Relaxed structures from a DFT study of Mo substituting for Al at the Σ5 (310)[001] symmetric tilt grain boundary in CsCl-type RuAl

They can include metastable forms and reference structures, such as a clean host or a free molecule. Learned potentials proposed many of the starting structures, and made any amorphous part.

A periodic cell (Al77MoRu78), relaxed in r2SCAN with the first 24 atoms held:
156
Lattice="8.9491 0 0 0 9.4332 0 0 0 25.0331" pbc="T T T"
Ru 1.492 8.683 0.612
Ru 4.475 8.683 0.612
Ru 7.458 8.683 0.612
Al 0 4.099 0.861
Al 2.983 4.099 0.861
Al 5.966 4.099 0.861
Ru 1.492 5.923 1.692
Ru 4.475 5.923 1.692
Ru 7.458 5.923 1.692
Al 0 0.98 1.961
Al 2.983 0.98 1.961
Al 5.966 0.98 1.961
Al 0 8.631 23.527
Al 2.983 8.631 23.527
Al 5.966 8.631 23.527
Ru 1.492 3.82 23.87
Ru 4.475 3.82 23.87
Ru 7.458 3.82 23.87
Al 0 1.786 24.472
Al 2.983 1.786 24.472
Al 5.966 1.786 24.472
Ru 0 6.539 24.729
Ru 2.983 6.539 24.729
Ru 5.966 6.539 24.729
Ru 1.491 2.959 2.538
Ru 4.475 2.959 2.538
Ru 7.458 2.959 2.539
Al 0 7.752 2.628
Al 2.983 7.752 2.628
Al 5.966 7.752 2.628
Al 0 4.809 3.618
Al 2.983 4.809 3.618
Al 5.966 4.809 3.618
Ru 1.492 0.103 3.682
Ru 4.475 0.103 3.683
Ru 7.458 0.103 3.682
Al 0.001 2.033 4.532
Al 2.983 2.033 4.532
Al 5.967 2.033 4.532
Ru 1.491 6.719 4.479
Ru 4.474 6.719 4.479
Ru 7.458 6.719 4.479
Ru 1.492 3.874 5.481
Ru 4.475 3.874 5.481
Ru 7.458 3.874 5.481
Al 0 8.554 5.541
Al 2.983 8.554 5.541
Al 5.967 8.554 5.542
Ru 1.492 1.043 6.422
Ru 4.476 1.044 6.421
Ru 7.459 1.043 6.422
Al 0.001 5.798 6.359
Al 2.984 5.799 6.359
Al 5.967 5.799 6.359
Al 0.002 2.89 7.38
Al 2.984 2.889 7.381
Al 5.968 2.889 7.381
Ru 1.492 7.627 7.4
Ru 4.475 7.629 7.399
Ru 7.459 7.627 7.401
Ru 1.494 4.828 8.225
Ru 4.476 4.827 8.222
Ru 7.459 4.828 8.225
Al 0.002 0.119 8.291
Al 2.985 0.12 8.291
Al 5.967 0.12 8.291
Ru 1.492 1.987 9.342
Ru 4.477 1.989 9.345
Ru 7.462 1.986 9.342
Al 0.002 6.608 9.284
Al 2.987 6.611 9.283
Al 5.965 6.611 9.283
Al 0.002 3.947 9.988
Al 2.985 3.947 9.989
Al 5.968 3.947 9.989
Ru 1.493 8.484 10.17
Ru 4.477 8.489 10.17
Ru 7.46 8.484 10.17
Al 0.002 0.81 11.013
Al 2.981 0.812 11.007
Al 5.973 0.812 11.008
Ru 1.496 5.6 11.337
Ru 4.476 5.61 11.32
Ru 7.456 5.599 11.338
Al 0.002 7.637 11.923
Al 2.987 7.651 11.931
Al 5.967 7.651 11.931
Ru 0.001 2.92 12.187
Ru 3.002 2.916 12.189
Ru 5.945 2.916 12.188
Ru 4.477 0.735 13.128
Ru 1.491 0.742 13.15
Ru 7.463 0.741 13.15
Al 0.002 5.356 13.379
Al 3.003 5.368 13.374
Al 5.949 5.368 13.374
Ru 1.509 3.52 14.203
Ru 4.475 3.519 14.203
Ru 7.442 3.52 14.202
Al 0.002 8.398 14.448
Al 3.006 8.42 14.465
Al 5.946 8.421 14.465
Al 3.006 1.678 15.147
Al 5.945 1.679 15.146
Ru 1.501 6.462 15.087
Ru 4.476 6.456 15.103
Ru 7.451 6.462 15.086
Mo 0.001 1.705 15.245
Al 0.001 4.624 16.142
Al 2.993 4.607 16.148
Al 5.959 4.607 16.148
Ru 1.492 9.307 16.185
Ru 4.476 9.311 16.199
Ru 7.46 9.307 16.185
Ru 1.496 2.708 17.025
Ru 4.476 2.705 17.019
Ru 7.456 2.708 17.024
Al 0.001 7.38 17.074
Al 2.999 7.375 17.082
Al 5.953 7.375 17.082
Ru 1.496 5.536 18.012
Ru 4.476 5.543 18.023
Ru 7.456 5.535 18.012
Al 0.001 0.856 18.09
Al 2.997 0.864 18.068
Al 5.955 0.864 18.068
Al 0.001 3.642 18.916
Al 3.009 3.641 18.927
Al 5.941 3.64 18.928
Ru 1.493 8.384 18.945
Ru 7.458 8.384 18.945
Ru 4.475 8.382 18.961
Ru 1.497 1.806 19.918
Ru 4.475 1.794 19.937
Ru 7.454 1.806 19.918
Al 0.001 6.534 19.907
Al 2.982 6.535 19.915
Al 5.968 6.535 19.915
Ru 1.492 4.604 20.773
Ru 4.475 4.609 20.786
Ru 7.457 4.605 20.772
Al 0 9.317 20.822
Al 2.979 9.312 20.822
Al 5.971 9.313 20.822
Al 0 2.819 21.812
Al 2.984 2.822 21.82
Al 5.966 2.822 21.82
Ru 1.49 7.448 21.869
Ru 4.475 7.446 21.877
Ru 7.459 7.448 21.87
Al 0 5.486 22.535
Al 2.978 5.489 22.54
Al 5.972 5.489 22.54
Ru 1.492 0.952 22.7
Ru 4.475 0.95 22.704
Ru 7.458 0.952 22.7

A periodic cell (Al77MoRu78), relaxed in r2SCAN with the first 24 atoms held:
156
Lattice="8.9491 0 0 0 9.4332 0 0 0 25.0331" pbc="T T T"
Ru 1.492 8.683 0.612
Ru 4.475 8.683 0.612
Ru 7.458 8.683 0.612
Al 0 4.099 0.861
Al 2.983 4.099 0.861
Al 5.966 4.099 0.861
Ru 1.492 5.923 1.692
Ru 4.475 5.923 1.692
Ru 7.458 5.923 1.692
Al 0 0.98 1.961
Al 2.983 0.98 1.961
Al 5.966 0.98 1.961
Al 0 8.631 23.527
Al 2.983 8.631 23.527
Al 5.966 8.631 23.527
Ru 1.492 3.82 23.87
Ru 4.475 3.82 23.87
Ru 7.458 3.82 23.87
Al 0 1.786 24.472
Al 2.983 1.786 24.472
Al 5.966 1.786 24.472
Ru 0 6.539 24.729
Ru 2.983 6.539 24.729
Ru 5.966 6.539 24.729
Ru 1.491 2.958 2.538
Ru 4.475 2.958 2.539
Ru 7.458 2.958 2.539
Al 0 7.749 2.632
Al 2.983 7.749 2.633
Al 5.967 7.749 2.633
Al 0.001 4.809 3.621
Al 2.983 4.808 3.62
Al 5.967 4.808 3.62
Ru 1.491 0.1 3.683
Ru 4.475 0.1 3.684
Ru 7.458 0.1 3.683
Al 0.001 2.03 4.533
Al 2.981 2.032 4.53
Al 5.97 2.032 4.53
Ru 1.491 6.716 4.488
Ru 4.475 6.713 4.484
Ru 7.459 6.716 4.488
Ru 1.492 3.869 5.484
Ru 4.476 3.87 5.482
Ru 7.458 3.87 5.484
Al 0.001 8.548 5.549
Al 2.982 8.545 5.545
Al 5.969 8.545 5.544
Ru 1.492 1.037 6.422
Ru 4.476 1.04 6.411
Ru 7.46 1.037 6.422
Al 0.001 5.783 6.369
Al 2.983 5.79 6.369
Al 5.969 5.791 6.369
Al 0.002 2.88 7.386
Al 2.985 2.881 7.379
Al 5.968 2.881 7.379
Ru 1.492 7.62 7.421
Ru 4.476 7.619 7.402
Ru 7.46 7.62 7.421
Ru 1.499 4.805 8.243
Ru 4.477 4.811 8.231
Ru 7.455 4.805 8.243
Al 0.002 0.112 8.285
Al 2.997 0.113 8.274
Al 5.956 0.113 8.274
Ru 1.498 1.957 9.348
Ru 4.477 1.97 9.337
Ru 7.457 1.956 9.348
Al 0.002 6.582 9.254
Al 2.999 6.599 9.278
Al 5.953 6.599 9.277
Al 0.002 3.919 10.003
Al 2.999 3.922 10.001
Al 5.955 3.922 10.002
Ru 1.479 8.464 10.213
Ru 4.477 8.482 10.183
Ru 7.475 8.464 10.213
Al 0.003 0.836 11.025
Al 2.995 0.813 11.013
Al 5.96 0.813 11.013
Ru 1.474 5.646 11.315
Ru 4.477 5.623 11.338
Ru 7.479 5.648 11.314
Mo 0.003 7.625 12.015
Al 3.027 7.661 11.989
Al 5.927 7.661 11.99
Ru 0.003 2.919 12.23
Ru 2.981 2.909 12.222
Ru 5.97 2.908 12.221
Ru 4.477 0.733 13.136
Ru 1.491 0.808 13.14
Ru 7.464 0.808 13.141
Al 0.002 5.292 13.406
Al 2.965 5.333 13.368
Al 5.99 5.333 13.368
Ru 1.502 3.505 14.245
Ru 4.477 3.517 14.221
Ru 7.452 3.505 14.244
Al 0.003 8.48 14.468
Al 2.964 8.463 14.485
Al 5.99 8.463 14.485
Ru 4.477 6.484 15.041
Ru 1.484 6.487 15.057
Ru 7.47 6.487 15.057
Al 0.002 1.689 15.174
Al 2.997 1.682 15.167
Al 5.957 1.682 15.167
Al 2.984 4.643 16.14
Al 5.97 4.643 16.14
Al 0.002 4.635 16.154
Ru 1.491 9.338 16.219
Ru 4.477 9.325 16.207
Ru 7.463 9.338 16.218
Ru 1.497 2.722 17.016
Ru 4.477 2.728 17.011
Ru 7.457 2.722 17.016
Al 0.002 7.401 17.056
Al 2.984 7.398 17.051
Al 5.969 7.398 17.051
Ru 1.494 5.564 18.014
Ru 4.477 5.564 18.008
Ru 7.459 5.564 18.014
Al 0.001 0.889 18.08
Al 2.991 0.887 18.071
Al 5.962 0.887 18.071
Al 0.001 3.641 18.896
Al 2.986 3.643 18.894
Al 5.966 3.643 18.895
Ru 1.494 8.394 18.948
Ru 4.476 8.392 18.947
Ru 7.458 8.394 18.948
Ru 1.494 1.811 19.935
Ru 4.475 1.812 19.933
Ru 7.456 1.811 19.935
Al 0.001 6.546 19.912
Al 2.985 6.545 19.911
Al 5.966 6.545 19.911
Ru 1.492 4.61 20.764
Ru 4.475 4.612 20.762
Ru 7.458 4.61 20.763
Al 0.001 9.319 20.819
Al 2.985 9.318 20.819
Al 5.966 9.318 20.819
Al 0 2.828 21.82
Al 2.985 2.829 21.822
Al 5.966 2.829 21.821
Ru 1.492 7.45 21.87
Ru 4.475 7.45 21.87
Ru 7.458 7.45 21.87
Al 0.001 5.489 22.533
Al 2.984 5.489 22.533
Al 5.966 5.489 22.533
Ru 1.492 0.953 22.7
Ru 4.475 0.953 22.701
Ru 7.458 0.953 22.701

A periodic cell (Al77MoRu78), relaxed in r2SCAN with the first 24 atoms held:
156
Lattice="8.9491 0 0 0 9.4332 0 0 0 25.0331" pbc="T T T"
Ru 1.492 8.683 0.612
Ru 4.475 8.683 0.612
Ru 7.458 8.683 0.612
Al 0 4.099 0.861
Al 2.983 4.099 0.861
Al 5.966 4.099 0.861
Ru 1.492 5.923 1.692
Ru 4.475 5.923 1.692
Ru 7.458 5.923 1.692
Al 0 0.98 1.961
Al 2.983 0.98 1.961
Al 5.966 0.98 1.961
Al 0 8.631 23.527
Al 2.983 8.631 23.527
Al 5.966 8.631 23.527
Ru 1.492 3.82 23.87
Ru 4.475 3.82 23.87
Ru 7.458 3.82 23.87
Al 0 1.786 24.472
Al 2.983 1.786 24.472
Al 5.966 1.786 24.472
Ru 0 6.539 24.729
Ru 2.983 6.539 24.729
Ru 5.966 6.539 24.729
Ru 1.492 2.961 2.534
Ru 4.475 2.961 2.537
Ru 7.458 2.961 2.535
Al 0 7.754 2.625
Al 2.983 7.755 2.624
Al 5.967 7.755 2.624
Al 0.001 4.815 3.612
Al 2.985 4.816 3.613
Al 5.966 4.816 3.612
Ru 1.491 0.108 3.679
Ru 4.475 0.108 3.679
Ru 7.458 0.108 3.679
Al 0.001 2.042 4.527
Al 2.984 2.041 4.527
Al 5.967 2.041 4.527
Ru 1.492 6.725 4.476
Ru 4.475 6.728 4.474
Ru 7.457 6.725 4.476
Ru 1.494 3.885 5.472
Ru 4.476 3.884 5.476
Ru 7.457 3.885 5.472
Al 0.001 8.567 5.534
Al 2.981 8.567 5.531
Al 5.97 8.567 5.531
Ru 1.493 1.06 6.415
Ru 4.476 1.058 6.415
Ru 7.459 1.06 6.415
Al 0.002 5.811 6.353
Al 2.991 5.81 6.354
Al 5.961 5.81 6.355
Al 0.002 2.908 7.37
Al 2.989 2.907 7.376
Al 5.964 2.907 7.376
Ru 1.495 7.646 7.386
Ru 7.458 7.646 7.386
Ru 4.476 7.652 7.382
Ru 1.498 4.844 8.212
Ru 4.477 4.84 8.227
Ru 7.456 4.844 8.212
Al 0.002 0.135 8.284
Al 2.986 0.141 8.284
Al 5.968 0.141 8.284
Al 0.003 6.643 9.249
Al 3.001 6.643 9.25
Ru 1.493 2.009 9.328
Ru 4.478 2.011 9.346
Ru 7.462 2.009 9.328
Al 5.952 6.643 9.25
Al 0.003 3.966 9.978
Al 2.982 3.966 10.001
Al 5.972 3.966 10.001
Ru 1.499 8.515 10.157
Ru 4.477 8.52 10.161
Ru 7.455 8.514 10.157
Al 0.003 0.848 11
Al 2.979 0.844 11.007
Al 5.976 0.844 11.007
Ru 4.477 5.631 11.332
Ru 1.476 5.676 11.266
Ru 7.479 5.676 11.266
Al 0.003 7.746 11.933
Al 2.993 7.679 11.92
Al 5.962 7.68 11.92
Ru 3.001 2.94 12.225
Ru 5.949 2.94 12.224
Ru 0 2.964 12.21
Ru 1.497 0.75 13.131
Ru 7.458 0.746 13.131
Ru 4.477 0.771 13.129
Mo 0.003 5.379 13.367
Al 2.936 5.367 13.369
Al 6.017 5.367 13.369
Ru 4.476 3.52 14.232
Ru 1.478 3.504 14.252
Ru 7.473 3.504 14.252
Al 0.002 8.393 14.455
Al 2.983 8.405 14.468
Al 5.969 8.405 14.468
Ru 4.476 6.439 15.086
Al 0.001 1.636 15.162
Al 2.998 1.648 15.16
Al 5.955 1.648 15.16
Ru 1.489 6.426 15.174
Ru 7.463 6.427 15.174
Al 0.001 4.571 16.207
Al 2.999 4.587 16.18
Al 5.953 4.588 16.18
Ru 1.494 9.282 16.194
Ru 4.476 9.298 16.194
Ru 7.459 9.282 16.194
Ru 1.499 2.681 17.018
Ru 4.476 2.682 17.023
Ru 7.453 2.68 17.018
Al 0.001 7.394 17.113
Al 3.01 7.397 17.111
Al 5.942 7.397 17.111
Ru 1.495 5.534 18.04
Ru 4.476 5.535 18.034
Ru 7.457 5.534 18.04
Al 0.001 0.845 18.064
Al 2.985 0.844 18.067
Al 5.967 0.844 18.067
Al 0.001 3.607 18.907
Al 2.986 3.611 18.905
Al 5.965 3.611 18.905
Ru 1.494 8.374 18.971
Ru 4.475 8.378 18.981
Ru 7.456 8.374 18.971
Ru 1.491 1.788 19.932
Ru 4.475 1.788 19.932
Ru 7.459 1.788 19.932
Al 0.001 6.53 19.928
Al 2.985 6.528 19.929
Al 5.965 6.528 19.929
Ru 1.492 4.593 20.773
Ru 4.475 4.594 20.772
Ru 7.457 4.593 20.773
Al 0 9.306 20.828
Al 2.981 9.309 20.833
Al 5.969 9.31 20.833
Al 0 2.815 21.819
Al 2.985 2.815 21.819
Al 5.965 2.814 21.818
Ru 1.491 7.439 21.883
Ru 4.475 7.439 21.884
Ru 7.458 7.438 21.883
Al 0 5.478 22.538
Al 2.983 5.478 22.538
Al 5.967 5.478 22.538
Ru 1.491 0.949 22.706
Ru 4.475 0.948 22.706
Ru 7.458 0.949 22.706

A periodic cell (Al77MoRu78), relaxed in r2SCAN with the first 24 atoms held:
156
Lattice="8.9491 0 0 0 9.4332 0 0 0 25.0331" pbc="T T T"
Ru 1.492 8.683 0.612
Ru 4.475 8.683 0.612
Ru 7.458 8.683 0.612
Al 0 4.099 0.861
Al 2.983 4.099 0.861
Al 5.966 4.099 0.861
Ru 1.492 5.923 1.692
Ru 4.475 5.923 1.692
Ru 7.458 5.923 1.692
Al 0 0.98 1.961
Al 2.983 0.98 1.961
Al 5.966 0.98 1.961
Al 0 8.631 23.527
Al 2.983 8.631 23.527
Al 5.966 8.631 23.527
Ru 1.492 3.82 23.87
Ru 4.475 3.82 23.87
Ru 7.458 3.82 23.87
Al 0 1.786 24.472
Al 2.983 1.786 24.472
Al 5.966 1.786 24.472
Ru 0 6.539 24.729
Ru 2.983 6.539 24.729
Ru 5.966 6.539 24.729
Ru 1.491 2.958 2.545
Ru 4.475 2.958 2.54
Ru 7.459 2.958 2.545
Al 0 7.746 2.637
Al 2.981 7.748 2.63
Al 5.968 7.748 2.63
Al 0 4.807 3.621
Al 2.978 4.804 3.623
Al 5.972 4.804 3.623
Ru 1.492 0.101 3.678
Ru 4.475 0.104 3.668
Ru 7.458 0.102 3.679
Al 0.001 2.025 4.547
Al 2.982 2.025 4.54
Al 5.968 2.025 4.54
Ru 1.494 6.716 4.495
Ru 4.475 6.705 4.477
Ru 7.456 6.716 4.495
Ru 1.492 3.868 5.499
Ru 4.475 3.865 5.481
Ru 7.459 3.868 5.498
Al 0 8.558 5.526
Al 3.01 8.558 5.513
Al 5.941 8.557 5.513
Al 0 5.781 6.348
Ru 1.497 1.02 6.435
Ru 4.476 1.026 6.428
Ru 7.454 1.02 6.435
Al 2.997 5.784 6.365
Al 5.954 5.784 6.365
Al 0.001 2.862 7.382
Al 3.003 2.859 7.377
Al 5.949 2.859 7.377
Ru 1.5 7.625 7.392
Ru 4.475 7.616 7.404
Ru 7.451 7.625 7.392
Ru 1.498 4.797 8.248
Ru 4.476 4.813 8.244
Ru 7.454 4.797 8.248
Al 0.001 0.118 8.307
Al 2.993 0.102 8.307
Al 5.959 0.102 8.307
Mo 0.002 6.62 9.183
Ru 1.503 1.977 9.349
Ru 4.476 1.971 9.345
Al 3.001 6.608 9.303
Al 5.951 6.608 9.302
Ru 7.45 1.977 9.35
Al 0.002 3.905 10.032
Al 3.004 3.929 10.024
Al 5.949 3.929 10.024
Ru 1.496 8.488 10.201
Ru 4.476 8.483 10.2
Ru 7.457 8.488 10.201
Al 0.002 0.821 11.021
Al 2.999 0.819 11.027
Al 5.954 0.819 11.027
Ru 1.487 5.619 11.32
Ru 7.466 5.619 11.32
Ru 4.476 5.609 11.359
Al 2.989 7.648 11.975
Al 5.963 7.648 11.974
Al 0.001 7.656 11.984
Ru 0 2.902 12.238
Ru 2.979 2.906 12.231
Ru 5.97 2.905 12.232
Ru 1.496 0.748 13.14
Ru 7.458 0.748 13.14
Ru 4.476 0.759 13.149
Al 0.002 5.34 13.378
Al 2.976 5.34 13.388
Al 5.977 5.34 13.388
Ru 1.49 3.513 14.234
Ru 4.476 3.517 14.23
Ru 7.461 3.513 14.234
Al 0.002 8.452 14.49
Al 2.985 8.453 14.489
Al 5.968 8.453 14.489
Ru 1.491 6.477 15.075
Ru 4.477 6.476 15.069
Ru 7.462 6.477 15.075
Al 0.002 1.679 15.161
Al 2.987 1.683 15.161
Al 5.966 1.683 15.161
Al 0.002 4.628 16.154
Al 2.985 4.629 16.152
Al 5.968 4.629 16.152
Ru 1.494 9.332 16.213
Ru 4.477 9.331 16.214
Ru 7.46 9.332 16.213
Ru 1.494 2.717 17.013
Ru 4.476 2.718 17.014
Ru 7.459 2.717 17.013
Al 0.002 7.402 17.066
Al 2.985 7.401 17.064
Al 5.967 7.401 17.064
Ru 1.494 5.561 18.018
Ru 4.476 5.561 18.017
Ru 7.459 5.561 18.018
Al 0.001 0.882 18.073
Al 2.985 0.882 18.073
Al 5.968 0.882 18.073
Al 0.001 3.638 18.894
Al 2.983 3.639 18.895
Al 5.968 3.639 18.895
Ru 1.493 8.391 18.953
Ru 4.475 8.391 18.953
Ru 7.458 8.392 18.953
Ru 1.492 1.809 19.933
Ru 4.475 1.81 19.933
Ru 7.458 1.809 19.933
Al 0.001 6.544 19.915
Al 2.984 6.544 19.915
Al 5.966 6.543 19.915
Ru 1.492 4.608 20.764
Ru 4.475 4.608 20.764
Ru 7.458 4.608 20.764
Al 0 9.317 20.821
Al 2.984 9.318 20.821
Al 5.966 9.318 20.821
Al 0 2.827 21.821
Al 2.984 2.826 21.82
Al 5.966 2.826 21.82
Ru 1.492 7.448 21.873
Ru 4.475 7.448 21.873
Ru 7.458 7.448 21.873
Al 0 5.487 22.534
Al 2.983 5.487 22.534
Al 5.966 5.487 22.534
Ru 1.492 0.953 22.701
Ru 4.475 0.953 22.701
Ru 7.458 0.953 22.701

A periodic cell (Al77MoRu78), relaxed in r2SCAN with the first 24 atoms held:
156
Lattice="8.9491 0 0 0 9.4332 0 0 0 25.0331" pbc="T T T"
Ru 1.492 8.683 0.612
Ru 4.475 8.683 0.612
Ru 7.458 8.683 0.612
Al 0 4.099 0.861
Al 2.983 4.099 0.861
Al 5.966 4.099 0.861
Ru 1.492 5.923 1.692
Ru 4.475 5.923 1.692
Ru 7.458 5.923 1.692
Al 0 0.98 1.961
Al 2.983 0.98 1.961
Al 5.966 0.98 1.961
Al 0 8.631 23.527
Al 2.983 8.631 23.527
Al 5.966 8.631 23.527
Ru 1.492 3.82 23.87
Ru 4.475 3.82 23.87
Ru 7.458 3.82 23.87
Al 0 1.786 24.472
Al 2.983 1.786 24.472
Al 5.966 1.786 24.472
Ru 0 6.539 24.729
Ru 2.983 6.539 24.729
Ru 5.966 6.539 24.729
Ru 1.491 2.959 2.543
Ru 4.475 2.957 2.537
Ru 7.458 2.959 2.543
Al 0 7.749 2.631
Al 2.98 7.752 2.627
Al 5.969 7.752 2.627
Al 0 4.806 3.622
Al 2.982 4.808 3.614
Al 5.968 4.808 3.614
Ru 1.491 0.1 3.682
Ru 4.475 0.1 3.681
Ru 7.458 0.1 3.682
Al 0.001 2.026 4.534
Al 2.981 2.027 4.533
Al 5.969 2.027 4.533
Ru 1.491 6.714 4.481
Ru 4.475 6.718 4.47
Ru 7.458 6.714 4.481
Ru 1.495 3.873 5.49
Ru 4.475 3.869 5.469
Ru 7.455 3.873 5.49
Al 0 8.546 5.548
Al 2.981 8.545 5.539
Al 5.969 8.545 5.538
Al 2.998 5.788 6.345
Al 5.953 5.787 6.345
Ru 1.499 1.032 6.427
Ru 4.476 1.034 6.418
Ru 7.452 1.031 6.427
Al 0.001 5.788 6.356
Al 0.001 2.875 7.327
Al 3.009 2.892 7.363
Al 5.943 2.892 7.363
Ru 1.497 7.594 7.405
Ru 4.476 7.604 7.39
Ru 7.453 7.594 7.405
Ru 4.476 4.828 8.248
Al 0.001 0.076 8.274
Al 3.009 0.071 8.276
Al 5.943 0.072 8.276
Ru 1.486 4.815 8.268
Ru 7.466 4.815 8.268
Ru 1.504 1.969 9.286
Ru 4.476 1.984 9.349
Ru 7.449 1.97 9.286
Al 2.997 6.635 9.298
Al 5.954 6.635 9.298
Al 0.001 6.66 9.299
Mo 0.002 3.866 10.044
Al 3.012 3.948 10.032
Al 5.94 3.948 10.031
Ru 1.498 8.514 10.188
Ru 4.476 8.502 10.188
Ru 7.454 8.514 10.188
Al 0.002 0.845 10.997
Al 2.99 0.833 11.013
Al 5.964 0.833 11.013
Ru 1.488 5.654 11.323
Ru 7.464 5.655 11.323
Ru 4.476 5.645 11.355
Al 0.001 7.705 11.969
Al 2.995 7.698 11.972
Al 5.957 7.699 11.972
Ru 3.01 2.917 12.233
Ru 5.937 2.918 12.232
Ru 0.002 2.916 12.271
Ru 1.491 0.727 13.124
Ru 4.477 0.742 13.14
Ru 7.462 0.725 13.123
Al 0.002 5.363 13.389
Al 2.976 5.356 13.381
Al 5.976 5.356 13.381
Ru 1.502 3.526 14.249
Ru 4.475 3.518 14.239
Ru 7.448 3.526 14.248
Al 0.002 8.448 14.495
Al 2.983 8.447 14.496
Al 5.968 8.447 14.496
Ru 1.492 6.473 15.088
Ru 4.476 6.472 15.075
Ru 7.46 6.473 15.088
Al 0.001 1.682 15.158
Al 2.983 1.678 15.156
Al 5.969 1.678 15.156
Al 0.001 4.627 16.16
Al 2.986 4.63 16.162
Al 5.966 4.63 16.162
Ru 1.493 9.333 16.216
Ru 4.476 9.333 16.214
Ru 7.46 9.333 16.215
Ru 1.494 2.716 17.016
Ru 4.476 2.717 17.013
Ru 7.458 2.716 17.016
Al 0.001 7.404 17.072
Al 2.985 7.404 17.07
Al 5.966 7.404 17.07
Ru 1.493 5.562 18.022
Ru 4.476 5.563 18.022
Ru 7.459 5.562 18.022
Al 0.001 0.883 18.076
Al 2.984 0.882 18.076
Al 5.967 0.883 18.076
Al 0.001 3.638 18.896
Al 2.984 3.638 18.896
Al 5.966 3.638 18.896
Ru 1.492 8.394 18.957
Ru 4.475 8.393 18.956
Ru 7.458 8.394 18.957
Ru 1.492 1.811 19.935
Ru 4.475 1.81 19.935
Ru 7.458 1.811 19.935
Al 0.001 6.545 19.917
Al 2.983 6.546 19.918
Al 5.967 6.546 19.918
Ru 1.492 4.608 20.765
Ru 4.475 4.609 20.765
Ru 7.458 4.608 20.765
Al 0 9.319 20.823
Al 2.983 9.319 20.823
Al 5.966 9.319 20.823
Al 0 2.828 21.822
Al 2.984 2.827 21.822
Al 5.966 2.827 21.822
Ru 1.492 7.449 21.874
Ru 4.475 7.449 21.874
Ru 7.458 7.449 21.874
Al 0 5.487 22.534
Al 2.983 5.487 22.535
Al 5.966 5.487 22.535
Ru 1.492 0.953 22.702
Ru 4.475 0.953 22.702
Ru 7.458 0.953 22.702
